Relaxed surfaces of MnFe3BAs2 (P42/m)

Miller indices refer to the conventional cell with roughly a = 9.1 Å, c = 4.2 Å. A slab's termination, or an adsorbate's site, needn't be the most stable one. Unless it was free, the lattice is the bulk crystal's, which may come from another functional.

A (110) slab (16 As, 8 B, 24 Fe and 8 Mn atoms, net moment 81.6 μB), relaxed in r2SCAN with the first 16 atoms held:
56
Lattice="4.225 0 0 0 12.8721 0 0 0 27.1844" pbc="T T F"
As 0 6.46 11.679
As 2.112 12.864 11.739
Fe 2.112 2.436 12.167
Mn 0 3.958 12.189
Fe 0 8.928 12.198
Fe 2.112 10.384 12.151
As 0 1.861 13.592
As 2.112 4.515 13.576
As 2.112 8.357 13.624
As 0 11.011 13.608
Fe 2.112 2.488 15.049
Fe 0 3.944 15.003
Mn 0 8.914 15.012
Fe 2.112 10.436 15.033
As 2.112 0.008 15.461
As 0 6.412 15.521
As 2.112 2.339 7.21
As 2.112 10.557 7.198
Mn 0 2.504 8.491
Fe 0 10.311 8.544
As 2.112 6.469 8.73
Fe 2.112 4.062 8.775
Fe 2.112 8.871 8.759
As 0 12.852 8.948
Fe 2.112 1.456 9.624
Fe 0 5.051 9.624
Fe 0 7.834 9.58
Mn 2.112 11.446 9.593
B 0.999 3.224 10.378
B 3.226 3.224 10.378
B 0.959 9.638 10.383
B 3.266 9.638 10.383
Fe 0 1.412 11.07
Fe 2.112 5.012 11.091
Mn 2.112 7.836 11.107
Fe 0 11.447 11.136
Fe 0 1.436 16.077
Mn 2.112 5.065 16.079
Fe 2.112 7.838 16.107
Fe 0 11.467 16.121
B 1.131 3.222 16.815
B 3.094 3.222 16.815
B 1.157 9.661 16.823
B 3.068 9.661 16.823
Fe 2.112 11.469 17.54
Mn 2.112 1.333 17.602
Fe 0 4.969 17.609
Fe 0 7.911 17.574
As 2.112 6.416 18.262
As 0 0.025 18.437
Fe 0 2.447 18.426
Mn 0 10.441 18.501
Fe 2.112 3.875 18.634
Fe 2.112 8.933 18.632
As 0 4.128 19.99
As 0 8.617 19.977

A (001) slab (24 As, 12 B, 36 Fe and 12 Mn atoms, net moment 126.6 μB), relaxed in r2SCAN:
84
Lattice="9.102 0 0 0 9.102 0 0 0 26.814" pbc="T T F"
B 4.551 0 7.585
As 7.642 1.472 7.882
As 3.078 3.009 7.893
As 6.024 6.093 7.893
As 1.46 7.63 7.882
Mn 7.285 3.935 8.09
Mn 1.817 5.167 8.09
Fe 2.772 0.613 8.217
Fe 5.216 1.787 8.199
Fe 3.886 7.315 8.199
Fe 6.33 8.489 8.217
Fe 0.701 2.646 8.333
Fe 8.401 6.456 8.333
B 0 4.551 9.239
B 4.551 0 9.409
Fe 6.368 0.832 10.236
As 1.26 1.206 10.24
Mn 3.716 1.854 10.232
Fe 8.326 2.738 10.233
As 5.853 3.279 10.207
Fe 1.772 3.734 10.245
Fe 7.33 5.368 10.245
As 3.249 5.823 10.207
Fe 0.776 6.364 10.233
Mn 5.386 7.248 10.232
As 7.842 7.896 10.24
Fe 2.734 8.27 10.236
B 0 4.551 11.179
B 4.551 0 11.303
Fe 2.718 0.706 12.343
Fe 5.309 1.815 12.341
Fe 3.793 7.287 12.341
Fe 6.384 8.396 12.343
As 7.783 1.34 12.363
Fe 0.717 2.789 12.36
As 3.201 3.18 12.357
Mn 7.306 3.815 12.363
Mn 1.796 5.287 12.363
As 5.901 5.922 12.357
Fe 8.385 6.313 12.36
As 1.319 7.762 12.363
B 4.551 0 13.271
B 0 4.551 13.543
Fe 6.313 0.717 14.454
As 1.34 1.319 14.451
Mn 3.815 1.796 14.451
Fe 8.396 2.718 14.471
As 5.922 3.201 14.456
Fe 1.815 3.793 14.473
Fe 7.287 5.309 14.473
As 3.18 5.901 14.456
Fe 0.706 6.384 14.471
Mn 5.287 7.306 14.451
As 7.762 7.783 14.451
Fe 2.789 8.385 14.454
B 0 4.551 15.511
B 4.551 0 15.635
Fe 2.738 0.776 16.581
As 7.896 1.26 16.573
Fe 5.368 1.772 16.569
Fe 0.832 2.734 16.578
As 3.279 3.249 16.607
Mn 7.248 3.716 16.582
Mn 1.854 5.386 16.582
As 5.823 5.853 16.607
Fe 8.27 6.368 16.578
Fe 3.734 7.33 16.569
As 1.206 7.842 16.573
Fe 6.364 8.326 16.581
B 0 4.551 17.405
B 4.551 0 17.575
Fe 6.456 0.701 18.481
Fe 2.646 8.401 18.481
Fe 8.489 2.772 18.597
Fe 1.787 3.886 18.615
Fe 7.315 5.216 18.615
Fe 0.613 6.33 18.597
Mn 3.935 1.817 18.724
Mn 5.167 7.285 18.724
As 1.472 1.46 18.932
As 6.093 3.078 18.921
As 3.009 6.024 18.921
As 7.63 7.642 18.932
B 0 4.551 19.229

A (110) slab (16 As, 8 B, 24 Fe and 8 Mn atoms, net moment 82.1 μB), relaxed in r2SCAN:
56
Lattice="4.225 0 0 0 12.8721 0 0 0 27.1686" pbc="T T F"
As 2.112 2.448 7.174
As 0 8.832 7.166
Mn 0 2.565 8.466
Fe 2.112 9.033 8.549
As 0 0.011 8.786
Fe 2.112 4.106 8.796
As 2.112 6.503 8.8
Fe 0 10.461 8.773
Fe 0 7.931 9.54
Fe 2.112 1.512 9.575
Fe 0 5.093 9.636
Mn 2.112 11.577 9.59
B 0.973 3.263 10.379
B 3.252 3.263 10.379
B 1.148 9.679 10.375
B 3.077 9.679 10.375
Fe 0 1.417 10.998
Fe 2.112 5.025 11.117
Mn 2.112 7.815 11.071
Fe 0 11.44 11.123
As 2.112 0.042 11.68
As 0 6.487 11.672
Fe 2.112 2.447 12.124
Fe 0 8.955 12.143
Mn 0 3.976 12.24
Fe 2.112 10.434 12.18
As 0 1.849 13.568
As 2.112 4.51 13.586
As 2.112 8.362 13.582
As 0 11.023 13.6
Mn 0 8.896 14.928
Fe 2.112 2.438 14.989
Fe 0 3.917 15.026
Fe 2.112 10.425 15.045
As 0 6.385 15.496
As 2.112 12.83 15.488
Fe 0 1.432 16.046
Mn 2.112 5.057 16.098
Fe 2.112 7.848 16.051
Fe 0 11.455 16.171
B 1.148 3.193 16.793
B 3.077 3.193 16.793
B 0.973 9.609 16.79
B 3.252 9.609 16.79
Fe 0 7.779 17.532
Mn 2.112 1.295 17.579
Fe 0 4.941 17.629
Fe 2.112 11.36 17.594
Fe 0 2.411 18.395
As 2.112 6.37 18.368
Fe 2.112 8.767 18.372
As 0 12.861 18.383
Fe 2.112 3.839 18.619
Mn 0 10.307 18.703
As 0 4.04 20.003
As 2.112 10.424 19.995

A (211) slab (32 As, 16 B, 48 Fe and 16 Mn atoms, net moment 167.2 μB), relaxed in r2SCAN:
112
Lattice="10.0348 0 0 -3.5577 11.8992 0 0 0 26.3906" pbc="T T F"
As 0.38 0.608 7.224
As 3.702 6.428 7.238
Mn 1.723 4.869 7.46
Fe 4.976 10.88 7.622
As 6.822 0.873 7.774
As 0.069 6.806 7.796
Fe 2.529 1.037 8.348
B 2.736 3.116 8.342
B 6.013 9.105 8.303
Fe 5.831 6.965 8.401
Fe 4.791 2.311 8.544
Fe -2.033 8.254 8.555
Mn 3.959 8.556 8.651
Fe 0.741 2.615 8.75
Mn -2.809 10.73 8.927
Fe 3.899 4.722 8.965
Fe -0.14 4.942 9.325
Fe 3.122 10.931 9.31
Fe 8.893 0.563 9.355
Fe 2.148 6.5 9.383
B 1.887 4.288 9.623
B 5.147 10.249 9.643
As 4.452 0.234 9.712
As 7.732 6.148 9.695
As 8.543 3.006 9.913
As 1.788 8.965 9.954
Fe 6.666 1.343 10.338
Mn -0.125 7.314 10.296
Fe 6.275 8.469 10.346
Mn 3.06 2.475 10.378
As 1.107 0.869 10.475
As 4.371 6.818 10.461
As 5.336 3.608 10.578
As -1.462 9.503 10.624
B 1.04 5.534 11.029
B 4.272 11.502 11.053
Fe 0.736 3.362 11.222
Fe 4.011 9.312 11.243
Fe 3.096 4.868 11.377
Fe 6.314 10.792 11.395
Fe -1.055 5.118 11.664
Mn 2.142 11.028 11.667
Mn 9.004 1.319 11.823
Fe 2.171 7.239 11.811
Fe 4.868 1.545 12.11
Fe -1.968 7.447 12.109
Fe 7.118 3.023 12.22
Fe 0.378 8.96 12.258
B 6.91 0.842 12.485
B 0.103 6.81 12.497
As 2.647 2.85 12.802
As 5.876 8.756 12.813
As 6.788 5.524 12.978
As 0.04 11.472 13.022
Fe 4.929 3.844 13.212
Mn 1.246 5.005 13.207
Mn -1.884 9.805 13.183
Fe 4.468 10.966 13.178
As -0.678 3.339 13.368
As 2.608 9.287 13.413
As 0.272 0.061 13.588
As 3.52 6.054 13.578
B 6.044 2.069 13.906
B -0.742 8.001 13.893
Fe -1.017 5.851 14.133
Fe 2.278 11.787 14.171
Fe 8.086 1.366 14.28
Fe 1.33 7.364 14.282
Mn 3.95 1.592 14.568
Fe 7.226 7.572 14.579
Mn 7.255 3.783 14.724
Fe 0.416 9.693 14.727
Fe 3.082 4.018 14.995
Fe 6.301 9.943 15.014
Fe 5.385 5.499 15.148
Fe -1.375 11.448 15.169
B 5.125 3.309 15.338
B -1.678 9.276 15.361
As 0.823 5.307 15.766
As 4.06 11.203 15.813
As 1.813 2.042 15.916
As 5.026 7.993 15.929
Mn 9.894 0.436 16.013
Fe 3.122 6.342 16.044
Fe 6.288 1.568 16.052
Mn -0.514 7.497 16.095
As 7.609 5.846 16.437
As 0.853 11.805 16.478
As 8.502 2.677 16.679
B 4.249 4.562 16.748
As 1.664 8.662 16.695
B -2.526 10.522 16.768
Fe 4.061 2.348 17.035
Fe 7.248 8.31 17.008
Fe 6.274 3.88 17.08
Fe -0.498 9.869 17.066
Fe 5.497 10.089 17.426
Mn 2.17 4.08 17.464
Fe 2.178 0.297 17.64
Mn 5.437 6.255 17.74
Fe 8.163 0.6 17.847
Fe 1.395 6.557 17.835
Fe 0.39 1.874 18.043
Fe 3.565 7.846 17.99
B -3.375 11.695 18.049
B 3.383 5.706 18.087
As 6.132 2.038 18.616
As -0.708 8.005 18.595
Fe 4.42 3.931 18.769
Mn -2.361 9.941 18.931
As 2.539 2.303 19.167
As 5.695 8.382 19.153

A (121) slab (32 As, 16 B, 48 Fe and 16 Mn atoms, net moment 168.4 μB), relaxed in r2SCAN:
112
Lattice="10.0348 0 0 3.5577 11.8992 0 0 0 26.3981" pbc="T T F"
As 3.691 2.727 7.24
As 10.609 8.729 7.192
Fe 5.644 1.094 7.582
Fe 2.441 7.145 7.591
As 7.232 3.04 7.75
As 4.072 9.084 7.774
Mn 9.315 4.606 8.338
B 11.417 5.391 8.329
Mn 8.378 9.107 8.254
Fe 1.596 3.272 8.418
B 8.168 11.312 8.368
Fe 6.127 10.495 8.631
Fe 3.363 4.848 8.72
Fe 10.201 10.839 8.661
Fe 10.283 7.03 8.936
Fe 3.423 1.012 8.964
Fe 7.475 1.248 9.31
Mn 5.219 2.814 9.336
Mn 4.312 7.198 9.299
Fe 12.075 8.742 9.357
B 2.226 6.507 9.633
B 5.458 0.558 9.65
As 9.697 2.53 9.712
As 6.504 8.47 9.85
As 12.402 11.222 9.939
As 5.604 5.225 9.994
Fe 7.491 3.573 10.313
Fe 4.227 9.55 10.321
Fe 11.138 4.74 10.351
As 9.827 9.069 10.446
Fe 7.894 10.698 10.352
As 2.996 3.096 10.507
As 8.864 5.805 10.573
As 5.579 11.801 10.627
B 6.353 1.854 11.071
B 3.124 7.812 11.077
Fe 3.38 5.603 11.237
Mn 10.195 11.528 11.242
Fe 4.286 1.133 11.405
Mn 11.052 7.096 11.406
Fe 8.459 1.424 11.633
Fe 5.184 7.332 11.708
Fe 5.156 3.511 11.845
Fe 11.983 9.499 11.805
Fe 9.289 3.783 12.103
Mn 6.084 9.722 12.111
Mn 6.997 5.275 12.244
Fe 3.783 11.205 12.242
B 7.212 3.042 12.434
B 3.981 9 12.445
As 11.507 5.06 12.793
As 8.246 11.001 12.811
As 0.575 1.845 12.973
As 7.339 7.724 13.032
Fe 2.424 0.176 13.205
Fe 6.119 1.303 13.184
Fe 9.252 6.102 13.214
Fe 2.912 7.23 13.193
As 4.762 5.56 13.425
As 11.59 11.581 13.366
As 3.865 2.345 13.605
As 10.683 8.303 13.587
B 8.16 4.363 13.964
B 4.913 10.304 13.953
Mn 8.374 2.13 14.154
Fe 5.112 8.1 14.156
Fe 6.083 3.623 14.295
Mn 12.845 9.582 14.287
Fe 10.215 3.894 14.553
Fe 6.946 9.806 14.593
Fe 0.153 0.073 14.69
Fe 6.913 5.982 14.765
Mn 4.32 0.309 14.992
Fe 11.086 6.272 14.993
Fe 1.957 1.802 15.161
Mn 8.734 7.776 15.156
B 9.018 5.552 15.327
B 5.77 11.493 15.321
As 6.507 1.6 15.825
As 3.315 7.504 15.772
As 2.341 4.309 15.892
Fe 4.234 2.665 16.047
Fe 11.035 8.607 16.046
As 9.102 10.236 15.952
Fe 7.88 3.832 16.085
Fe 4.667 9.755 16.077
As 9.767 2.181 16.404
As 6.527 8.083 16.459
As 12.425 10.834 16.548
As 5.674 4.875 16.686
B 9.913 6.847 16.748
B 3.111 0.898 16.765
Fe 6.854 10.563 17.041
Mn 1.024 0.207 17.099
Mn 10.152 4.591 17.062
Fe 7.897 6.157 17.088
Fe 1.914 6.393 17.434
Fe 5.088 0.375 17.463
Fe 1.974 2.558 17.678
Fe 8.728 8.465 17.737
Fe 2.768 8.809 17.767
Fe 3.741 4.133 17.98
B 10.761 7.992 18.031
B 3.954 2.014 18.069
Mn 6.056 2.799 18.06
Mn 10.551 10.197 18.144
As 8.14 4.365 18.648
As 4.823 10.22 18.624
Fe 2.896 0.26 18.807
Fe 9.727 6.311 18.816
As 1.646 4.678 19.158
As 8.32 10.576 19.206

A (001) slab (24 As, 12 B, 36 Fe and 12 Mn atoms, net moment 126.1 μB), relaxed in r2SCAN with the first 28 atoms held:
84
Lattice="9.102 0 0 0 9.102 0 0 0 25.9692" pbc="T T F"
B 0 4.551 11.365
B 4.551 0 11.506
Fe 2.736 0.709 12.492
As 7.792 1.322 12.492
Fe 5.322 1.797 12.492
Fe 0.735 2.784 12.492
As 3.21 3.176 12.492
Mn 7.301 3.797 12.492
Mn 1.801 5.305 12.492
As 5.892 5.926 12.492
Fe 8.367 6.318 12.492
Fe 3.78 7.305 12.492
As 1.31 7.78 12.492
Fe 6.366 8.393 12.492
B 4.551 0 13.477
B 0 4.551 13.618
Fe 6.318 0.735 14.604
As 1.322 1.31 14.604
Mn 3.797 1.801 14.604
Fe 8.393 2.736 14.604
As 5.926 3.21 14.604
Fe 1.797 3.78 14.604
Fe 7.305 5.322 14.604
As 3.176 5.892 14.604
Fe 0.709 6.366 14.604
Mn 5.305 7.301 14.604
As 7.78 7.792 14.604
Fe 2.784 8.367 14.604
B 0 4.551 7.64
B 4.551 0 7.728
As 7.658 1.428 8.098
As 3.096 3.039 8.108
As 6.006 6.063 8.108
As 1.444 7.674 8.098
Mn 7.244 3.874 8.217
Mn 1.858 5.228 8.217
Fe 0.637 2.809 8.349
Fe 8.465 6.293 8.349
Fe 2.765 0.643 8.354
Fe 5.235 1.754 8.362
Fe 3.867 7.348 8.362
Fe 6.337 8.459 8.354
B 0 4.551 9.478
B 4.551 0 9.565
As 1.289 1.275 10.338
As 7.813 7.827 10.338
Fe 6.374 0.803 10.391
Mn 3.738 1.853 10.395
Fe 8.337 2.72 10.381
As 5.868 3.265 10.353
Fe 1.796 3.747 10.385
Fe 7.306 5.355 10.385
As 3.234 5.837 10.353
Fe 0.765 6.382 10.381
Mn 5.364 7.249 10.395
Fe 2.728 8.299 10.391
B 0 4.551 15.677
B 4.551 0 15.757
Fe 2.754 0.79 16.724
As 7.9 1.241 16.697
Fe 5.38 1.764 16.71
Fe 0.837 2.77 16.719
As 3.297 3.264 16.74
Mn 7.291 3.709 16.734
Mn 1.811 5.392 16.734
As 5.805 5.838 16.74
Fe 8.265 6.332 16.719
Fe 3.721 7.338 16.71
As 1.202 7.861 16.697
Fe 6.348 8.312 16.724
B 4.551 0 17.718
B 0 4.551 17.724
Fe 6.47 0.684 18.616
Fe 2.632 8.418 18.616
Fe 8.525 2.701 18.696
Fe 1.823 3.9 18.705
Fe 7.279 5.202 18.705
Fe 0.577 6.401 18.696
Mn 3.968 1.837 18.865
Mn 5.134 7.265 18.865
As 6.154 3.056 19.141
As 2.948 6.046 19.141
As 1.515 1.494 19.153
As 7.587 7.608 19.153
